Relaxed surfaces of Zr4Co2Cd2In3 (P2/m)

Miller indices refer to the conventional cell with roughly a = 7.5 Å, b = 3.3 Å, c = 9.2 Å, beta = 94.8°. A slab's termination, or an adsorbate's site, needn't be the most stable one. Unless it was free, the lattice is the bulk crystal's, which may come from another functional.

A (100) slab with Cd16Co4Zr8 beyond the crystal's formula (Cd20Co8In6Zr16), relaxed in r2SCAN:
50
Lattice="3.2609 0 0 0 18.3538 0 0 0 30.3959" pbc="T T F"
Cd 1.63 2.885 7.603
Cd 1.63 9.165 7.636
Cd 1.63 12.062 7.603
Cd 1.63 18.342 7.636
Cd 1.63 6.06 8.105
Cd 1.63 15.237 8.105
Zr 0 4.206 10.025
Zr 0 13.383 10.025
Zr 0 7.855 10.058
Zr 0 17.032 10.058
Cd 1.63 1.439 10.288
Cd 1.63 10.616 10.288
Co 1.63 6.084 10.949
Co 1.63 15.261 10.949
Co 1.63 3.725 12.076
Co 1.63 12.902 12.076
Cd 1.63 8.332 12.61
Cd 1.63 17.509 12.61
Zr 0 1.894 12.833
Zr 0 11.071 12.833
Zr 0 5.618 13.02
Zr 0 14.795 13.02
In 1.63 3.631 14.91
In 1.63 12.808 14.91
In 1.63 0.611 15.198
In 1.63 9.788 15.198
In 1.63 6.768 15.486
In 1.63 15.945 15.486
Zr 0 4.781 17.376
Zr 0 13.958 17.376
Zr 0 8.506 17.563
Zr 0 17.682 17.563
Cd 1.63 2.067 17.786
Cd 1.63 11.244 17.786
Co 1.63 6.674 18.32
Co 1.63 15.851 18.32
Co 1.63 4.315 19.447
Co 1.63 13.492 19.447
Cd 1.63 8.96 20.108
Cd 1.63 18.137 20.108
Zr 0 2.544 20.338
Zr 0 11.721 20.338
Zr 0 6.194 20.371
Zr 0 15.37 20.371
Cd 1.63 4.339 22.291
Cd 1.63 13.516 22.291
Cd 1.63 1.234 22.759
Cd 1.63 7.514 22.793
Cd 1.63 10.411 22.759
Cd 1.63 16.691 22.793

A (100) slab with Cd6 beyond the crystal's formula (Cd14Co8In12Zr16), relaxed in r2SCAN:
50
Lattice="3.2609 0 0 0 18.3538 0 0 0 30.3959" pbc="T T F"
Cd 1.63 0.001 7.607
Cd 1.63 2.8 7.597
In 1.63 9.237 7.596
Cd 1.63 12.078 7.642
In 1.63 5.968 8.126
In 1.63 15.219 8.137
Zr 0 4.145 10.028
Zr 0 7.841 9.967
Zr 0 13.355 10.04
Zr 0 17.039 10.029
Cd 1.63 1.415 10.319
Cd 1.63 10.597 10.33
Co 1.63 6.077 10.924
Co 1.63 15.267 10.944
Co 1.63 3.73 12.07
Co 1.63 12.907 12.069
Cd 1.63 8.342 12.552
Cd 1.63 17.509 12.596
Zr 0 1.896 12.854
Zr 0 11.076 12.865
Zr 0 5.633 13
Zr 0 14.803 13.015
In 1.63 3.642 14.911
In 1.63 12.813 14.922
In 1.63 0.611 15.199
In 1.63 9.788 15.199
In 1.63 6.764 15.476
In 1.63 15.935 15.487
Zr 0 4.773 17.383
Zr 0 13.944 17.398
Zr 0 8.5 17.533
Zr 0 17.68 17.544
Cd 1.63 2.067 17.802
Cd 1.63 11.234 17.846
Co 1.63 6.669 18.329
Co 1.63 15.846 18.328
Co 1.63 4.31 19.454
Co 1.63 13.499 19.474
Cd 1.63 8.979 20.068
Cd 1.63 18.162 20.079
Zr 0 2.537 20.369
Zr 0 6.221 20.358
Zr 0 11.735 20.431
Zr 0 15.432 20.37
In 1.63 4.357 22.261
In 1.63 13.609 22.272
Cd 1.63 1.222 22.791
Cd 1.63 7.499 22.756
In 1.63 10.339 22.801
Cd 1.63 16.776 22.801

A (100) slab with In2 beyond the crystal's formula (Cd8Co8In14Zr16), relaxed in r2SCAN:
46
Lattice="3.2609 0 0 0 18.3538 0 0 0 30.3959" pbc="T T F"
In 1.63 9.172 7.678
In 1.63 12.095 7.66
In 1.63 5.892 8.153
In 1.63 15.352 8.171
Zr 0 4.11 10.023
Zr 0 7.835 10.004
Zr 0 13.362 10.048
Zr 0 17.055 10.093
Cd 1.63 1.379 10.227
Cd 1.63 10.609 10.358
Co 1.63 6.07 10.953
Co 1.63 15.274 10.985
Co 1.63 3.691 12.01
Co 1.63 12.909 12.101
Cd 1.63 8.33 12.581
Cd 1.63 17.491 12.64
Zr 0 1.873 12.793
Zr 0 11.081 12.888
Zr 0 5.602 12.996
Zr 0 14.789 13.058
In 1.63 3.622 14.871
In 1.63 12.808 14.95
In 1.63 0.611 15.199
In 1.63 9.787 15.199
In 1.63 6.767 15.448
In 1.63 15.953 15.527
Zr 0 4.787 17.34
Zr 0 13.973 17.402
Zr 0 8.494 17.509
Zr 0 17.703 17.605
Cd 1.63 2.084 17.759
Cd 1.63 11.245 17.817
Co 1.63 6.666 18.296
Co 1.63 15.884 18.389
Co 1.63 4.302 19.414
Co 1.63 13.505 19.445
Cd 1.63 8.967 20.04
Cd 1.63 18.196 20.171
Zr 0 2.52 20.307
Zr 0 6.213 20.35
Zr 0 11.74 20.394
Zr 0 15.465 20.374
In 1.63 4.223 22.227
In 1.63 13.684 22.245
In 1.63 7.481 22.738
In 1.63 10.403 22.721

A (100) slab with In8 beyond the crystal's formula (Cd16Co16In32Zr32), relaxed in r2SCAN:
96
Lattice="3.2609 0 0 0 36.7076 0 0 0 30.3959" pbc="T T F"
In 1.63 2.9 7.521
In 1.63 30.281 7.609
In 1.63 36.703 7.57
In 1.63 9.322 7.653
In 1.63 12.225 7.656
In 1.63 27.379 7.675
In 1.63 6.08 8.092
In 1.63 33.496 8.103
In 1.63 15.421 8.211
In 1.63 24.161 8.198
Zr 0 4.181 9.924
Zr 0 35.374 9.902
Zr 0 7.902 9.955
Zr 0 26.129 10.031
Zr 0 31.639 9.974
Zr 0 13.41 10.078
Zr 0 22.426 10.099
Cd 1.63 1.435 10.243
Zr 0 17.078 10.162
Cd 1.63 19.732 10.331
Cd 1.63 28.89 10.341
Cd 1.63 10.672 10.357
Co 1.63 6.113 10.884
Co 1.63 33.584 10.893
Co 1.63 15.3 11.033
Co 1.63 24.39 11.004
Co 1.63 3.734 11.974
Co 1.63 31.232 12.032
Co 1.63 12.93 12.13
Co 1.63 22.037 12.101
Cd 1.63 8.355 12.55
Cd 1.63 35.865 12.484
Cd 1.63 26.668 12.6
Cd 1.63 17.503 12.716
Zr 0 1.903 12.766
Zr 0 5.626 12.937
Zr 0 11.098 12.897
Zr 0 20.229 12.907
Zr 0 29.418 12.863
Zr 0 33.148 12.953
Zr 0 14.8 13.103
Zr 0 23.955 13.054
In 1.63 3.628 14.832
In 1.63 31.175 14.886
In 1.63 12.811 14.985
In 1.63 21.996 14.962
In 1.63 0.588 15.1
In 1.63 9.788 15.2
In 1.63 28.142 15.199
In 1.63 18.989 15.3
In 1.63 6.765 15.414
In 1.63 34.289 15.437
In 1.63 25.109 15.512
In 1.63 15.948 15.568
Zr 0 4.776 17.296
Zr 0 32.329 17.345
Zr 0 23.136 17.446
Zr 0 8.478 17.503
Zr 0 13.95 17.463
Zr 0 26.866 17.536
Zr 0 36.055 17.493
Zr 0 17.673 17.633
Cd 1.63 2.073 17.683
Cd 1.63 29.616 17.799
Cd 1.63 11.221 17.85
Cd 1.63 20.419 17.915
Co 1.63 6.646 18.269
Co 1.63 34.247 18.298
Co 1.63 15.842 18.425
Co 1.63 25.052 18.367
Co 1.63 4.276 19.366
Co 1.63 31.893 19.394
Co 1.63 13.463 19.515
Co 1.63 22.7 19.506
Cd 1.63 8.903 20.043
Cd 1.63 27.394 20.057
Cd 1.63 36.551 20.069
Zr 0 2.497 20.237
Cd 1.63 18.141 20.157
Zr 0 6.165 20.322
Zr 0 33.858 20.3
Zr 0 11.674 20.444
Zr 0 24.645 20.425
Zr 0 30.154 20.367
Zr 0 15.395 20.475
Zr 0 20.91 20.497
In 1.63 4.154 22.188
In 1.63 32.122 22.201
In 1.63 13.496 22.307
In 1.63 22.788 22.296
In 1.63 7.351 22.744
In 1.63 10.254 22.746
In 1.63 28.904 22.723
In 1.63 19.581 22.829
In 1.63 26.003 22.79
In 1.63 16.676 22.879

A (100) slab with In6 beyond the crystal's formula (Cd8Co8In18Zr16), relaxed in r2SCAN:
50
Lattice="3.2609 0 0 0 18.3538 0 0 0 30.3959" pbc="T T F"
In 1.63 0.005 7.647
In 1.63 2.884 7.6
In 1.63 9.182 7.647
In 1.63 12.061 7.6
In 1.63 6.019 8.151
In 1.63 15.196 8.151
Zr 0 4.154 10.004
Zr 0 7.858 9.985
Zr 0 13.331 10.004
Zr 0 17.035 9.985
Cd 1.63 1.429 10.336
Cd 1.63 10.606 10.336
Co 1.63 6.082 10.945
Co 1.63 15.258 10.945
Co 1.63 3.724 12.061
Co 1.63 12.901 12.061
Cd 1.63 8.34 12.571
Cd 1.63 17.517 12.571
Zr 0 1.904 12.868
Zr 0 11.08 12.868
Zr 0 5.627 12.998
Zr 0 14.804 12.998
In 1.63 3.645 14.917
In 1.63 12.821 14.917
In 1.63 0.611 15.198
In 1.63 9.788 15.198
In 1.63 6.755 15.479
In 1.63 15.932 15.479
Zr 0 4.772 17.398
Zr 0 13.949 17.398
Zr 0 8.496 17.528
Zr 0 17.673 17.528
Cd 1.63 2.059 17.825
Cd 1.63 11.236 17.825
Co 1.63 6.675 18.335
Co 1.63 15.852 18.335
Co 1.63 4.318 19.451
Co 1.63 13.495 19.451
Cd 1.63 8.971 20.06
Cd 1.63 18.147 20.06
Zr 0 2.541 20.411
Zr 0 6.246 20.392
Zr 0 11.718 20.411
Zr 0 15.422 20.392
In 1.63 4.381 22.244
In 1.63 13.557 22.244
In 1.63 1.218 22.749
In 1.63 10.395 22.749
In 1.63 7.516 22.796
In 1.63 16.692 22.796
